Relaxed structures: Fe3Sn2 with Co on 4 of 12 Fe sites

The cell and atoms relaxed within their starting symmetry. The learned potential PET-MAD chose the sites of any additives.

The crystal (Co2Fe4Sn4), relaxed in r2SCAN:
{"group": "C2/m", "cell": {"a": 9.316, "b": 5.28, "c": 7.414, "beta": 116.13}, "sites": [["Co", "4i", 0.1062, 0.5, 0.3274], ["Fe", "8j", 0.1258, 0.2588, 0.654], ["Sn", "4i", 0.1144, 0, 0.3217], ["Sn", "4i", 0.1692, 0.5, 0.0077]]}
